Relaxed crystal structures

KSnBr3 (Pnma), relaxed in HSEsol:
{"group": "Pnma", "cell": {"a": 8.732, "b": 4.413, "c": 16.466}, "sites": [["K", "4c", 0.0831, 0.25, 0.1556], ["Sn", "4c", 0.3795, 0.25, 0.9339], ["Br", "4c", 0.1944, 0.25, 0.8072], ["Br", "4c", 0.3143, 0.25, 0.5041], ["Br", "4c", 0.4641, 0.25, 0.1498]]}

KCdBr3 (Pnma), relaxed in HSEsol:
{"group": "Pnma", "cell": {"a": 9.322, "b": 4.142, "c": 15.21}, "sites": [["K", "4c", 0.4351, 0.25, 0.8232], ["Cd", "4c", 0.1684, 0.25, 0.0549], ["Br", "4c", 0.2874, 0.25, 0.2125], ["Br", "4c", 0.1644, 0.25, 0.4907], ["Br", "4c", 0.022, 0.25, 0.8965]]}

RbCdBr3 (Pnma), relaxed in HSEsol:
{"group": "Pnma", "cell": {"a": 9.462, "b": 4.18, "c": 15.613}, "sites": [["Rb", "4c", 0.4343, 0.25, 0.8258], ["Cd", "4c", 0.1642, 0.25, 0.055], ["Br", "4c", 0.2806, 0.25, 0.2087], ["Br", "4c", 0.1693, 0.25, 0.4951], ["Br", "4c", 0.0252, 0.25, 0.8994]]}

CsCdBr3 (Pnma), relaxed in HSEsol:
{"group": "Pnma", "cell": {"a": 9.716, "b": 4.219, "c": 16.235}, "sites": [["Cs", "4c", 0.4345, 0.25, 0.828], ["Cd", "4c", 0.1594, 0.25, 0.0533], ["Br", "4c", 0.2711, 0.25, 0.2013], ["Br", "4c", 0.1771, 0.25, 0.4978], ["Br", "4c", 0.0265, 0.25, 0.9036]]}

TlCdBr3 (Pnma), relaxed in HSEsol:
{"group": "Pnma", "cell": {"a": 9.377, "b": 4.093, "c": 15.284}, "sites": [["Tl", "4c", 0.4424, 0.25, 0.8232], ["Cd", "4c", 0.1673, 0.25, 0.0555], ["Br", "4c", 0.2863, 0.25, 0.2135], ["Br", "4c", 0.1652, 0.25, 0.4931], ["Br", "4c", 0.0228, 0.25, 0.896]]}

CsCdBr3 (Cmcm), relaxed in HSEsol:
{"group": "Cmcm", "cell": {"a": 4.332, "b": 16.706, "c": 10.493}, "sites": [["Cs", "4c", 0, 0.2297, 0.25], ["Cd", "4c", 0, 0.9536, 0.25], ["Br", "4c", 0, 0.5445, 0.25], ["Br", "8f", 0, 0.1433, 0.5608]]}

TlCdI3 (Pnma), relaxed in HSEsol:
{"group": "Pnma", "cell": {"a": 10.126, "b": 4.375, "c": 16.092}, "sites": [["Tl", "4c", 0.457, 0.25, 0.8252], ["Cd", "4c", 0.1668, 0.25, 0.0541], ["I", "4c", 0.2857, 0.25, 0.2146], ["I", "4c", 0.1635, 0.25, 0.4892], ["I", "4c", 0.0213, 0.25, 0.8935]]}
